Relaxed structures from a DFT study of an adatom of Al on free-standing monolayer 2H-WS2

They can include metastable forms and reference structures, such as a clean host or a free molecule. Learned potentials proposed many of the starting structures, and made any amorphous part.

A slab (AlS72W36, charge +2, net moment 1 μB), relaxed in r2SCAN+rVV10:
109
Lattice="19.0199 0 0 -9.5099 16.4717 0 0 0 19" pbc="T T F"
S 0 1.824 7.013
S 3.17 1.83 6.992
S 6.339 1.831 6.979
S 9.51 1.831 6.972
S 12.682 1.831 6.978
S 15.851 1.829 6.992
S -1.586 4.566 6.989
S 1.587 4.566 6.989
S 4.756 4.573 6.979
S 7.925 4.575 6.971
S 11.095 4.575 6.971
S 14.265 4.573 6.978
S -3.17 7.317 6.975
S 0 7.313 6.978
S 3.171 7.317 6.975
S 6.341 7.32 6.972
S 9.51 7.321 6.971
S 12.68 7.32 6.972
S -4.758 10.067 6.975
S -1.586 10.065 6.973
S 1.587 10.065 6.973
S 4.758 10.067 6.975
S 7.927 10.067 6.978
S 11.094 10.067 6.978
S -6.349 12.814 6.989
S -3.176 12.815 6.978
S 0 12.813 6.973
S 3.177 12.815 6.978
S 6.349 12.814 6.989
S 9.51 12.812 6.992
S -7.93 15.56 7.013
S -4.762 15.563 6.989
S -1.587 15.559 6.975
S 1.588 15.559 6.975
S 4.763 15.563 6.989
S 7.931 15.56 7.013
W 6.344 0.002 8.542
W 9.51 0.002 8.535
W 12.677 0.002 8.542
W 4.763 2.749 8.547
W 7.927 2.747 8.535
W 11.093 2.747 8.535
W 14.258 2.749 8.547
W 0 5.487 8.547
W 3.174 5.492 8.542
W 6.343 5.491 8.535
W 9.51 5.49 8.532
W 12.678 5.491 8.535
W 15.847 5.492 8.542
W -1.585 8.235 8.535
W 1.586 8.235 8.535
W 4.757 8.235 8.535
W 7.926 8.233 8.535
W 11.095 8.233 8.535
W 14.263 8.235 8.535
W -3.171 10.981 8.535
W 0 10.981 8.533
W 3.172 10.981 8.535
W 6.341 10.977 8.542
W 9.51 10.973 8.547
W 12.68 10.977 8.542
W -4.757 13.728 8.547
W -1.585 13.727 8.535
W 1.586 13.727 8.535
W 4.758 13.728 8.547
W 0 0 8.574
W 3.179 0.012 8.561
W 15.842 0.012 8.561
W 1.6 2.746 8.561
W 17.421 2.746 8.561
W 7.932 13.713 8.561
W 11.089 13.713 8.561
S 3.192 1.842 10.122
S 6.351 1.833 10.103
S 9.51 1.832 10.097
S 12.67 1.833 10.103
S 15.829 1.842 10.122
S 0 1.855 10.131
S -1.592 4.588 10.111
S 1.592 4.588 10.111
S 4.764 4.583 10.103
S 7.928 4.577 10.096
S 11.092 4.577 10.096
S 14.257 4.583 10.103
S -3.172 7.325 10.098
S 0 7.325 10.099
S 3.173 7.325 10.098
S 6.342 7.32 10.097
S 9.51 7.317 10.096
S 12.679 7.32 10.097
S -4.752 10.062 10.098
S -1.584 10.066 10.095
S 1.585 10.066 10.095
S 4.753 10.062 10.098
S 7.923 10.055 10.103
S 11.098 10.055 10.103
S -6.332 12.799 10.111
S -3.166 12.809 10.099
S 0 12.81 10.095
S 3.167 12.809 10.099
S 6.333 12.799 10.111
S 9.51 12.787 10.122
S -7.903 15.544 10.131
S 7.904 15.544 10.131
S -4.74 15.556 10.111
S -1.58 15.556 10.098
S 1.581 15.556 10.098
S 4.741 15.556 10.111
Al 0.002 0.002 12.029

A slab (AlS72W36, charge +2, net moment 1 μB), relaxed in r2SCAN+rVV10:
109
Lattice="19.0199 0 0 -9.5099 16.4717 0 0 0 19" pbc="T T F"
S 0 1.83 6.926
S 3.168 1.833 6.904
S 6.339 1.832 6.894
S 9.512 1.832 6.894
S 12.683 1.833 6.904
S 15.85 1.83 6.925
S -1.584 4.567 6.912
S 1.587 4.571 6.904
S 4.755 4.575 6.895
S 7.925 4.575 6.89
S 11.096 4.575 6.895
S 14.264 4.571 6.904
S -3.17 7.314 6.899
S 0.001 7.314 6.899
S 3.171 7.318 6.894
S 6.341 7.32 6.89
S 9.51 7.32 6.89
S 12.68 7.318 6.894
S -4.756 10.065 6.892
S -1.584 10.062 6.892
S 1.587 10.065 6.892
S 4.758 10.066 6.893
S 7.925 10.066 6.894
S 11.093 10.066 6.893
S -6.346 12.814 6.899
S -3.173 12.813 6.892
S 0.003 12.813 6.892
S 3.177 12.813 6.898
S 6.344 12.812 6.903
S 9.507 12.812 6.903
S -7.931 15.56 6.912
S -4.76 15.56 6.899
S -1.585 15.558 6.892
S 1.591 15.56 6.898
S 4.762 15.56 6.911
S 7.926 15.556 6.925
W 3.171 0.002 8.468
W 6.342 0.003 8.455
W 9.508 0.002 8.455
W 12.68 0.002 8.468
W 4.758 2.748 8.46
W 7.926 2.746 8.453
W 11.093 2.748 8.46
W -1.585 2.75 8.484
W 1.6 2.753 8.473
W 14.251 2.753 8.472
W 0.002 5.489 8.468
W 3.174 5.491 8.46
W 6.343 5.492 8.453
W 9.508 5.492 8.453
W 12.677 5.491 8.46
W 15.848 5.49 8.468
W -1.584 8.232 8.457
W 1.589 8.236 8.455
W 4.756 8.235 8.453
W 7.926 8.232 8.453
W 11.095 8.235 8.453
W 14.262 8.236 8.455
W -3.168 10.981 8.452
W 0 10.981 8.452
W 3.172 10.978 8.455
W 6.342 10.977 8.46
W 9.509 10.977 8.46
W 12.679 10.978 8.455
W -4.757 13.728 8.457
W -1.584 13.725 8.452
W 1.588 13.728 8.456
W 4.757 13.725 8.468
W 7.925 13.709 8.472
W 11.094 13.725 8.468
W -9.505 16.469 8.483
W 6.336 16.469 8.483
S 0.007 1.834 10.043
S 3.186 1.833 10.03
S 6.345 1.831 10.018
S 9.506 1.831 10.017
S 12.665 1.833 10.029
S 15.843 1.834 10.043
S -1.585 4.589 10.038
S 1.596 4.586 10.03
S 4.762 4.579 10.019
S 7.926 4.576 10.015
S 11.089 4.579 10.019
S 14.255 4.587 10.03
S -3.172 7.326 10.02
S 0.003 7.326 10.02
S 3.174 7.324 10.017
S 6.342 7.32 10.015
S 9.51 7.32 10.015
S 12.677 7.324 10.017
S -4.754 10.066 10.015
S -1.584 10.067 10.014
S 1.585 10.066 10.015
S 4.754 10.061 10.017
S 7.926 10.058 10.019
S 11.097 10.061 10.017
S -6.336 12.806 10.02
S -3.169 12.81 10.014
S 0 12.81 10.014
S 3.167 12.806 10.02
S 6.336 12.796 10.029
S 9.515 12.796 10.029
S -7.913 15.549 10.038
S 4.744 15.55 10.037
S 7.925 15.547 10.043
S -4.748 15.555 10.02
S -1.584 15.555 10.015
S 1.579 15.556 10.02
Al 17.438 0.91 12.11

A slab (AlS72W36, charge +1), relaxed in r2SCAN+rVV10:
109
Lattice="19.0199 0 0 -9.5099 16.4717 0 0 0 19" pbc="T T F"
S 0.001 1.825 7.025
S 3.173 1.831 7.003
S 6.341 1.831 6.992
S 9.51 1.831 6.987
S 12.68 1.832 6.991
S 15.849 1.832 7.001
S -1.587 4.569 7.001
S 1.588 4.569 7.001
S 4.757 4.575 6.992
S 7.926 4.575 6.986
S 11.095 4.576 6.986
S 14.263 4.576 6.992
S -3.171 7.32 6.991
S 0 7.315 6.993
S 3.171 7.319 6.99
S 6.341 7.32 6.987
S 9.51 7.319 6.986
S 12.679 7.32 6.988
S -4.757 10.066 6.991
S -1.586 10.066 6.99
S 1.586 10.066 6.988
S 4.757 10.066 6.989
S 7.927 10.064 6.991
S 11.094 10.064 6.992
S -6.346 12.812 7.001
S -3.174 12.814 6.994
S 0 12.812 6.989
S 3.175 12.814 6.992
S 6.348 12.812 6.999
S 9.511 12.808 7.002
S -7.929 15.559 7.025
S -4.759 15.562 7.001
S -1.586 15.558 6.99
S 1.586 15.558 6.989
S 4.76 15.562 6.999
S 7.931 15.559 7.024
W 9.51 5.49 8.55
W 0 -0.001 8.587
W 3.181 0.014 8.572
W 6.345 0.003 8.558
W 9.511 0.002 8.551
W 12.677 0.003 8.556
W 15.84 0.013 8.57
W 1.603 2.748 8.572
W 4.764 2.75 8.561
W 7.928 2.747 8.552
W 11.093 2.747 8.551
W 17.419 2.748 8.572
W 14.257 2.75 8.56
W 0 5.488 8.561
W 3.175 5.493 8.557
W 6.344 5.491 8.551
W 12.677 5.492 8.552
W 15.846 5.493 8.558
W -1.586 8.235 8.553
W 1.586 8.235 8.553
W 4.757 8.235 8.551
W 7.926 8.232 8.551
W 11.094 8.232 8.552
W 14.263 8.235 8.553
W -3.171 10.981 8.554
W 0 10.981 8.551
W 3.171 10.981 8.552
W 6.341 10.976 8.556
W 9.51 10.971 8.561
W 12.679 10.976 8.558
W -4.757 13.727 8.562
W -1.585 13.727 8.553
W 1.586 13.728 8.552
W 4.758 13.728 8.559
W 7.932 13.711 8.571
W 11.089 13.71 8.572
S 3.192 1.842 10.138
S 6.351 1.834 10.121
S 9.511 1.832 10.115
S 12.67 1.833 10.119
S 15.829 1.843 10.136
S 0 1.859 10.144
S -1.592 4.587 10.126
S 1.593 4.587 10.126
S 4.764 4.583 10.12
S 7.928 4.577 10.114
S 11.092 4.577 10.114
S 14.257 4.582 10.12
S -3.172 7.324 10.118
S 0.001 7.324 10.117
S 3.173 7.325 10.117
S 6.342 7.32 10.115
S 9.51 7.317 10.115
S 12.678 7.32 10.116
S -4.753 10.062 10.118
S -1.584 10.066 10.115
S 1.585 10.067 10.114
S 4.753 10.063 10.116
S 7.923 10.055 10.119
S 11.096 10.055 10.121
S -6.333 12.799 10.127
S -3.167 12.81 10.118
S 0.001 12.811 10.114
S 3.169 12.81 10.116
S 6.334 12.799 10.124
S 9.51 12.787 10.137
S -7.899 15.541 10.144
S 7.899 15.541 10.143
S -4.741 15.557 10.126
S -1.58 15.557 10.117
S 1.582 15.557 10.116
S 4.742 15.557 10.124
Al 0 -0.001 12.014

A slab (AlS72W36, charge +1), relaxed in r2SCAN+rVV10:
109
Lattice="19.0199 0 0 -9.5099 16.4717 0 0 0 19" pbc="T T F"
S 3.172 1.833 6.94
S 6.341 1.83 6.934
S 9.51 1.83 6.935
S 12.679 1.833 6.942
S -1.585 4.571 6.949
S 1.589 4.575 6.941
S 4.757 4.576 6.935
S 7.925 4.575 6.932
S 11.093 4.575 6.935
S 14.261 4.575 6.941
S -3.171 7.317 6.94
S 0.001 7.318 6.94
S 3.171 7.321 6.935
S 6.34 7.32 6.932
S 9.509 7.32 6.932
S 12.679 7.32 6.935
S -4.755 10.065 6.935
S -1.584 10.065 6.937
S 1.586 10.066 6.937
S 4.755 10.066 6.936
S 7.924 10.064 6.936
S 11.094 10.064 6.935
S -6.342 12.811 6.939
S -3.17 12.812 6.936
S 0.003 12.812 6.937
S 3.174 12.813 6.942
S 6.342 12.808 6.943
S 9.508 12.807 6.941
S -7.928 15.558 6.948
S -4.757 15.558 6.939
S -1.584 15.557 6.936
S 1.589 15.558 6.941
S 0.002 1.831 6.961
S 15.849 1.831 6.962
S 4.76 15.558 6.951
S 7.925 15.554 6.962
W 3.172 0.003 8.507
W 6.342 0.001 8.499
W 9.51 0.001 8.5
W 12.68 0.003 8.509
W 4.761 2.747 8.5
W 7.925 2.747 8.497
W 11.09 2.747 8.502
W -1.584 2.754 8.519
W 1.602 2.754 8.508
W 14.248 2.755 8.509
W 0.004 5.49 8.507
W 3.175 5.494 8.501
W 6.342 5.491 8.496
W 9.508 5.491 8.496
W 12.675 5.494 8.501
W 15.846 5.49 8.507
W -1.585 8.235 8.501
W 1.587 8.236 8.5
W 4.757 8.235 8.498
W 7.925 8.233 8.497
W 11.093 8.234 8.497
W 14.263 8.236 8.499
W -3.17 10.98 8.498
W 0.001 10.981 8.5
W 3.171 10.98 8.501
W 6.34 10.975 8.502
W 9.51 10.974 8.501
W 12.679 10.979 8.499
W -4.755 13.726 8.5
W -1.584 13.726 8.499
W 1.587 13.727 8.503
W 4.758 13.723 8.51
W 7.926 13.708 8.509
W 11.094 13.722 8.507
W -9.502 16.467 8.519
W 6.334 16.467 8.52
S 0.011 1.835 10.08
S 3.186 1.834 10.069
S 6.345 1.831 10.062
S 9.505 1.831 10.063
S 12.665 1.835 10.071
S 15.842 1.837 10.079
S -1.585 4.589 10.077
S 1.597 4.586 10.07
S 4.762 4.579 10.062
S 7.925 4.576 10.06
S 11.088 4.579 10.063
S 14.253 4.587 10.07
S -3.173 7.325 10.065
S 0.002 7.325 10.065
S 3.174 7.324 10.063
S 6.341 7.319 10.06
S 9.508 7.319 10.06
S 12.676 7.324 10.062
S -4.755 10.066 10.061
S -1.585 10.067 10.062
S 1.585 10.066 10.063
S 4.754 10.061 10.063
S 7.925 10.058 10.063
S 11.096 10.06 10.062
S -6.337 12.806 10.064
S -3.169 12.811 10.062
S 0 12.811 10.063
S 3.168 12.807 10.067
S 6.338 12.796 10.071
S 9.515 12.795 10.07
S -7.912 15.549 10.076
S 7.927 15.545 10.081
S -4.75 15.556 10.064
S -1.585 15.556 10.062
S 1.581 15.557 10.066
S 4.745 15.55 10.079
Al 17.417 0.913 12.068

A slab (AlS72W36, net moment 1 μB), relaxed in r2SCAN+rVV10:
109
Lattice="19.0199 0 0 -9.5099 16.4717 0 0 0 19" pbc="T T F"
S 3.172 1.83 7.044
S 6.34 1.829 7.036
S 9.509 1.829 7.029
S 12.677 1.829 7.035
S 15.846 1.83 7.043
S -1.589 4.567 7.045
S 1.587 4.567 7.045
S 4.755 4.575 7.035
S 7.924 4.574 7.028
S 11.093 4.574 7.028
S 14.262 4.575 7.035
S -3.171 7.318 7.033
S -0.002 7.315 7.036
S 3.168 7.318 7.033
S 6.339 7.318 7.03
S 9.508 7.319 7.029
S 12.678 7.318 7.03
S -4.757 10.065 7.033
S -1.587 10.064 7.032
S 1.584 10.064 7.032
S 4.754 10.065 7.032
S 7.924 10.063 7.036
S 11.094 10.063 7.036
S -6.349 12.81 7.046
S -3.175 12.811 7.037
S -0.002 12.811 7.032
S 3.172 12.811 7.036
S 6.346 12.81 7.044
S 9.509 12.806 7.044
S -4.76 15.56 7.045
S -1.587 15.555 7.033
S 1.584 15.555 7.032
S 4.757 15.561 7.044
S 0 1.825 7.074
S -7.929 15.558 7.074
S 7.928 15.557 7.073
W -0.001 -0.001 8.631
W 3.184 0.018 8.614
W 6.344 -0.001 8.598
W 9.509 0 8.592
W 12.673 -0.001 8.597
W 15.834 0.017 8.612
W 1.609 2.747 8.613
W 4.761 2.748 8.602
W 7.928 2.746 8.592
W 11.09 2.746 8.592
W 14.257 2.748 8.601
W 17.41 2.746 8.613
W -0.002 5.489 8.602
W 3.173 5.493 8.598
W 6.343 5.491 8.592
W 9.509 5.489 8.59
W 12.674 5.49 8.592
W 15.844 5.493 8.598
W -1.587 8.235 8.594
W 1.584 8.235 8.593
W 4.755 8.233 8.592
W 7.924 8.23 8.592
W 11.093 8.23 8.592
W 14.261 8.233 8.593
W -3.171 10.978 8.594
W -0.001 10.979 8.592
W 3.168 10.979 8.593
W 6.337 10.974 8.598
W 9.509 10.971 8.602
W 12.68 10.974 8.598
W -4.756 13.725 8.603
W -1.586 13.725 8.594
W 1.583 13.725 8.593
W 4.754 13.725 8.601
W 7.933 13.703 8.612
W 11.083 13.703 8.614
S 3.193 1.842 10.179
S 6.351 1.832 10.157
S 9.509 1.83 10.153
S 12.667 1.831 10.157
S 15.825 1.841 10.178
S -0.001 1.868 10.181
S -1.595 4.586 10.164
S 1.592 4.587 10.164
S 4.762 4.583 10.157
S 7.926 4.575 10.153
S 11.091 4.575 10.153
S 14.255 4.582 10.157
S -3.173 7.324 10.156
S -0.002 7.324 10.156
S 3.17 7.324 10.155
S 6.34 7.318 10.153
S 9.508 7.316 10.153
S 12.677 7.318 10.154
S -4.753 10.06 10.156
S -1.586 10.065 10.154
S 1.583 10.065 10.153
S 4.75 10.061 10.155
S 7.92 10.053 10.157
S 11.097 10.053 10.158
S -6.335 12.796 10.164
S -3.167 12.807 10.156
S -0.001 12.809 10.153
S 3.165 12.807 10.155
S 6.332 12.796 10.163
S 9.508 12.783 10.179
S -7.892 15.536 10.181
S 7.889 15.536 10.179
S -4.74 15.556 10.165
S -1.581 15.554 10.155
S 1.579 15.554 10.155
S 4.738 15.556 10.163
Al 9.508 16.469 11.972

A slab (AlS72W36, charge +1), relaxed in HSE06:
109
Lattice="18.9535 0 0 -9.4768 16.4142 0 0 0 19" pbc="T T F"
S 0 1.816 7.004
S 3.159 1.824 6.979
S 6.317 1.824 6.966
S 9.477 1.824 6.961
S 12.637 1.824 6.967
S 15.795 1.824 6.98
S -1.581 4.552 6.977
S 1.581 4.551 6.976
S 4.739 4.558 6.966
S 7.898 4.559 6.96
S 11.056 4.559 6.96
S 14.215 4.558 6.967
S -3.159 7.293 6.964
S 0 7.289 6.967
S 3.159 7.293 6.964
S 6.318 7.294 6.961
S 9.477 7.294 6.96
S 12.635 7.295 6.961
S -4.74 10.031 6.964
S -1.58 10.03 6.963
S 1.58 10.03 6.963
S 4.74 10.031 6.964
S 7.898 10.03 6.967
S 11.055 10.03 6.967
S -6.325 12.768 6.977
S -3.164 12.769 6.967
S 0 12.767 6.963
S 3.164 12.769 6.968
S 6.325 12.768 6.977
S 9.477 12.765 6.98
S -7.904 15.505 7.004
S -4.744 15.507 6.977
S -1.581 15.503 6.964
S 1.581 15.503 6.964
S 4.745 15.507 6.977
S 7.904 15.505 7.004
W 3.169 0.012 8.545
W 6.322 0.002 8.527
W 9.477 0.001 8.521
W 12.632 0.002 8.528
W 15.785 0.012 8.545
W 1.595 2.738 8.545
W 4.746 2.739 8.531
W 7.9 2.737 8.521
W 11.054 2.737 8.521
W 14.208 2.74 8.532
W 17.359 2.738 8.545
W 0 5.469 8.532
W 3.163 5.473 8.527
W 6.321 5.472 8.521
W 9.477 5.471 8.518
W 12.633 5.472 8.521
W 15.791 5.473 8.527
W -4.74 8.206 8.521
W -1.58 8.206 8.522
W 1.58 8.206 8.522
W 4.74 8.206 8.521
W 7.898 8.204 8.521
W 11.056 8.204 8.521
W -3.16 10.942 8.522
W 0 10.943 8.52
W 3.16 10.942 8.522
W 6.318 10.938 8.528
W 9.477 10.934 8.532
W 12.635 10.938 8.528
W -4.74 13.679 8.532
W -1.579 13.679 8.522
W 1.58 13.679 8.522
W 4.741 13.679 8.532
W 7.903 13.663 8.545
W 11.051 13.663 8.545
W 0 -0.001 8.564
S 3.181 1.836 10.104
S 6.329 1.827 10.085
S 9.477 1.825 10.08
S 12.625 1.827 10.085
S 15.773 1.836 10.104
S 0 1.854 10.112
S -1.587 4.573 10.093
S 1.587 4.572 10.092
S 4.747 4.566 10.085
S 7.9 4.56 10.079
S 11.054 4.561 10.079
S 14.207 4.567 10.085
S -3.161 7.299 10.082
S 0 7.299 10.083
S 3.161 7.299 10.082
S 6.319 7.294 10.08
S 9.477 7.291 10.079
S 12.634 7.294 10.08
S -4.736 10.027 10.082
S -1.579 10.031 10.079
S 1.579 10.031 10.079
S 4.735 10.026 10.082
S 7.895 10.019 10.086
S 11.058 10.019 10.085
S 9.477 12.741 10.104
S -6.31 12.753 10.093
S -3.155 12.764 10.083
S 0 12.765 10.079
S 3.155 12.764 10.083
S 6.31 12.753 10.093
S -7.87 15.486 10.112
S -4.723 15.502 10.093
S -1.574 15.502 10.082
S 1.575 15.502 10.082
S 4.724 15.502 10.093
S 7.87 15.486 10.113
Al 0.001 0 12.04

A slab (AlS72W36, charge +1), relaxed in HSE06:
109
Lattice="18.9535 0 0 -9.4768 16.4142 0 0 0 19" pbc="T T F"
S 0.002 1.825 6.93
S 3.159 1.828 6.912
S 6.318 1.825 6.906
S 9.477 1.825 6.906
S 12.636 1.827 6.914
S 15.792 1.825 6.931
S -1.58 4.555 6.918
S 1.583 4.558 6.912
S 4.74 4.56 6.907
S 7.898 4.56 6.904
S 11.055 4.56 6.908
S 14.211 4.558 6.914
S -3.16 7.292 6.91
S 0.001 7.292 6.91
S 3.16 7.295 6.906
S 6.319 7.295 6.904
S 9.476 7.295 6.904
S 12.634 7.295 6.907
S -4.739 10.03 6.905
S -1.579 10.029 6.906
S 1.58 10.03 6.906
S 4.739 10.03 6.907
S 7.897 10.03 6.907
S 11.055 10.03 6.906
S -6.321 12.767 6.909
S -3.16 12.767 6.905
S 0.002 12.767 6.906
S 3.162 12.768 6.91
S 6.321 12.764 6.914
S 9.474 12.764 6.913
S -7.901 15.504 6.918
S -4.741 15.504 6.909
S -1.579 15.503 6.905
S 1.582 15.505 6.91
S 4.742 15.504 6.919
S 7.897 15.5 6.93
W 3.16 0.003 8.472
W 6.319 0.001 8.464
W 9.476 0.001 8.465
W 12.634 0.003 8.474
W -1.579 2.743 8.483
W 1.594 2.744 8.476
W 4.743 2.738 8.467
W 7.897 2.737 8.464
W 11.052 2.737 8.469
W 14.201 2.744 8.477
W 0.003 5.471 8.473
W 3.163 5.474 8.468
W 6.32 5.472 8.464
W 9.475 5.472 8.464
W 12.632 5.474 8.469
W 15.791 5.471 8.473
W -4.74 8.207 8.465
W -1.58 8.206 8.466
W 1.581 8.207 8.465
W 4.74 8.206 8.464
W 7.897 8.205 8.464
W 11.055 8.206 8.464
W -6.318 10.941 8.465
W -3.159 10.942 8.463
W 0 10.943 8.464
W 3.159 10.941 8.466
W 6.317 10.938 8.469
W 9.477 10.937 8.469
W -4.739 13.678 8.465
W -1.579 13.679 8.463
W 1.58 13.679 8.467
W 4.74 13.676 8.474
W 7.898 13.662 8.477
W 11.055 13.675 8.472
W -9.47 16.41 8.482
W 6.312 16.41 8.483
S 0.007 1.827 10.039
S 3.173 1.827 10.031
S 6.322 1.824 10.024
S 9.472 1.824 10.025
S 12.621 1.827 10.033
S 15.789 1.827 10.04
S -1.579 4.573 10.037
S 1.59 4.57 10.031
S 4.744 4.562 10.025
S 7.897 4.56 10.023
S 11.05 4.563 10.026
S 14.205 4.571 10.033
S -3.161 7.3 10.026
S 0.002 7.3 10.026
S 3.162 7.298 10.024
S 6.319 7.294 10.023
S 9.476 7.294 10.023
S 12.633 7.299 10.025
S -4.738 10.031 10.023
S -1.579 10.032 10.022
S 1.579 10.031 10.023
S 4.736 10.026 10.025
S 7.897 10.024 10.026
S 11.058 10.026 10.025
S -6.314 12.762 10.025
S -3.158 12.766 10.022
S -0.001 12.766 10.022
S 3.156 12.763 10.026
S 6.314 12.752 10.033
S 9.482 12.752 10.032
S -7.885 15.495 10.036
S -4.734 15.502 10.025
S -1.58 15.501 10.023
S 1.574 15.501 10.026
S 4.727 15.495 10.037
S 7.898 15.495 10.04
Al 17.379 0.916 12.096

A slab (AlS72W36, net moment 1 μB), relaxed in HSE06:
109
Lattice="18.9535 0 0 -9.4768 16.4142 0 0 0 19" pbc="T T F"
S 3.162 1.825 7.025
S 6.32 1.824 7.016
S 9.477 1.824 7.009
S 12.635 1.824 7.016
S 15.792 1.826 7.025
S -1.583 4.553 7.025
S 1.582 4.553 7.025
S 4.739 4.56 7.015
S 7.897 4.559 7.008
S 11.056 4.559 7.008
S 14.214 4.561 7.015
S -3.159 7.294 7.012
S 0 7.291 7.016
S 3.158 7.294 7.012
S 6.318 7.294 7.009
S 9.476 7.295 7.008
S 12.634 7.295 7.009
S -4.739 10.031 7.012
S -1.581 10.03 7.011
S 1.58 10.03 7.011
S 4.739 10.031 7.012
S 7.896 10.029 7.015
S 11.056 10.029 7.016
S -6.325 12.767 7.025
S -3.163 12.769 7.016
S 0 12.768 7.011
S 3.162 12.768 7.016
S 6.325 12.767 7.026
S 9.477 12.763 7.025
S -4.743 15.508 7.025
S -1.58 15.502 7.012
S 1.58 15.502 7.012
S 4.743 15.508 7.026
S 0 1.82 7.057
S -7.901 15.504 7.057
S 7.901 15.504 7.057
W 0 0 8.611
W 3.175 0.019 8.59
W 6.324 0 8.573
W 9.477 0.001 8.567
W 12.63 0 8.573
W 15.779 0.019 8.59
W 1.605 2.739 8.59
W 4.746 2.74 8.577
W 7.901 2.738 8.566
W 11.053 2.738 8.567
W 14.208 2.74 8.577
W 17.35 2.74 8.59
W -3.163 5.476 8.573
W 0 5.471 8.578
W 3.162 5.476 8.573
W 6.322 5.473 8.566
W 9.477 5.471 8.564
W 12.631 5.473 8.567
W -1.58 8.208 8.568
W 1.58 8.208 8.568
W 4.74 8.206 8.567
W 7.897 8.202 8.567
W 11.055 8.202 8.567
W 14.213 8.206 8.567
W -6.316 10.937 8.573
W -3.159 10.942 8.568
W 0 10.943 8.566
W 3.158 10.942 8.568
W 6.315 10.937 8.573
W 9.476 10.934 8.577
W -4.739 13.679 8.578
W -1.579 13.678 8.568
W 1.578 13.678 8.568
W 4.739 13.678 8.578
W 7.906 13.655 8.59
W 11.047 13.655 8.59
S 3.184 1.838 10.15
S 6.331 1.826 10.127
S 9.477 1.826 10.123
S 12.623 1.826 10.127
S 15.77 1.838 10.15
S -1.588 4.574 10.135
S 1.588 4.573 10.135
S 4.747 4.569 10.128
S 7.9 4.561 10.122
S 11.054 4.561 10.122
S 14.206 4.569 10.128
S -3.161 7.3 10.125
S 0 7.301 10.126
S 3.16 7.3 10.125
S 6.319 7.294 10.123
S 9.476 7.292 10.122
S 12.634 7.294 10.123
S -4.735 10.027 10.125
S -1.579 10.031 10.123
S 1.579 10.031 10.123
S 4.734 10.027 10.125
S 7.893 10.018 10.128
S 11.059 10.018 10.128
S 9.477 12.738 10.15
S -6.31 12.751 10.135
S -3.154 12.764 10.126
S 0 12.766 10.123
S 3.154 12.763 10.126
S 6.31 12.751 10.135
S -4.722 15.502 10.135
S -1.574 15.501 10.126
S 1.574 15.501 10.126
S 4.722 15.503 10.135
S 0 1.863 10.152
S -7.863 15.482 10.152
S 7.863 15.482 10.152
Al 0 0.001 11.992

A slab (AlS72W36, charge -1), relaxed in r2SCAN+rVV10:
109
Lattice="19.0199 0 0 -9.5099 16.4717 0 0 0 19" pbc="T T F"
S 6.338 1.827 7.035
S 9.508 1.829 7.028
S 12.684 1.832 7.039
S 15.846 1.831 7.035
S 1.59 4.582 7.025
S 4.753 4.574 7.035
S 7.927 4.576 7.025
S 11.093 4.574 7.032
S 14.268 4.574 7.035
S -3.167 7.315 7.044
S -0.002 7.314 7.038
S 3.171 7.321 7.034
S 6.338 7.318 7.027
S 9.509 7.318 7.032
S 12.677 7.318 7.042
S -4.757 10.07 7.045
S -1.584 10.066 7.033
S 1.584 10.065 7.033
S 4.756 10.066 7.026
S 7.928 10.066 7.038
S 11.096 10.068 7.035
S -3.176 12.812 7.038
S -0.001 12.81 7.033
S 3.177 12.815 7.041
S 6.357 12.809 7.046
S 9.51 12.806 7.039
S -4.748 15.556 7.026
S -1.584 15.557 7.034
S 1.586 15.556 7.026
S 4.764 15.571 7.046
S -0.011 1.814 7.069
S 3.146 1.816 7.06
S -1.583 4.564 7.056
S -6.347 12.817 7.056
S -7.943 15.553 7.067
S 7.93 15.559 7.054
W 9.518 -0.001 8.592
W 12.665 0 8.597
W 15.857 0.027 8.61
W 4.753 2.744 8.594
W 11.086 2.744 8.594
W 17.401 2.722 8.622
W 1.565 2.79 8.603
W 7.929 2.751 8.591
W 14.265 2.757 8.607
W 0.026 5.486 8.605
W 3.161 5.49 8.596
W 6.348 5.49 8.59
W 9.506 5.487 8.592
W 12.683 5.477 8.597
W 15.841 5.481 8.606
W -1.578 8.243 8.6
W 1.581 8.235 8.595
W 4.759 8.242 8.592
W 7.92 8.228 8.593
W 11.086 8.244 8.597
W 14.264 8.234 8.6
W -3.16 10.983 8.6
W -0.002 10.979 8.595
W 3.176 10.972 8.594
W 6.333 10.965 8.597
W 9.52 10.971 8.607
W 12.668 10.976 8.606
W -4.745 13.748 8.606
W -1.587 13.723 8.596
W 1.58 13.736 8.594
W 4.765 13.731 8.6
W 7.948 13.719 8.61
W 11.063 13.711 8.623
W -6.315 16.432 8.605
W -3.175 16.463 8.597
W 9.491 16.457 8.635
S 3.164 1.828 10.143
S -0.011 1.846 10.197
S 6.343 1.832 10.151
S 9.505 1.83 10.156
S 12.671 1.829 10.159
S 15.826 1.836 10.198
S -1.587 4.583 10.167
S 1.598 4.596 10.184
S 4.759 4.577 10.151
S 7.926 4.575 10.157
S 11.088 4.573 10.156
S 14.26 4.579 10.171
S -3.168 7.321 10.158
S 0.002 7.322 10.162
S 3.175 7.324 10.154
S 6.338 7.316 10.155
S 9.505 7.314 10.155
S 12.674 7.316 10.153
S -4.752 10.066 10.159
S -1.58 10.068 10.163
S 1.585 10.066 10.156
S 4.753 10.061 10.161
S 7.92 10.056 10.159
S 11.096 10.058 10.172
S -6.333 12.805 10.169
S -3.167 12.811 10.163
S 0 12.81 10.157
S 3.171 12.811 10.15
S 6.343 12.798 10.159
S 9.504 12.786 10.194
S -7.915 15.538 10.198
S 7.894 15.539 10.213
S -4.732 15.557 10.184
S -1.58 15.558 10.155
S 1.581 15.556 10.162
S 4.747 15.565 10.159
Al 9.381 16.42 11.975
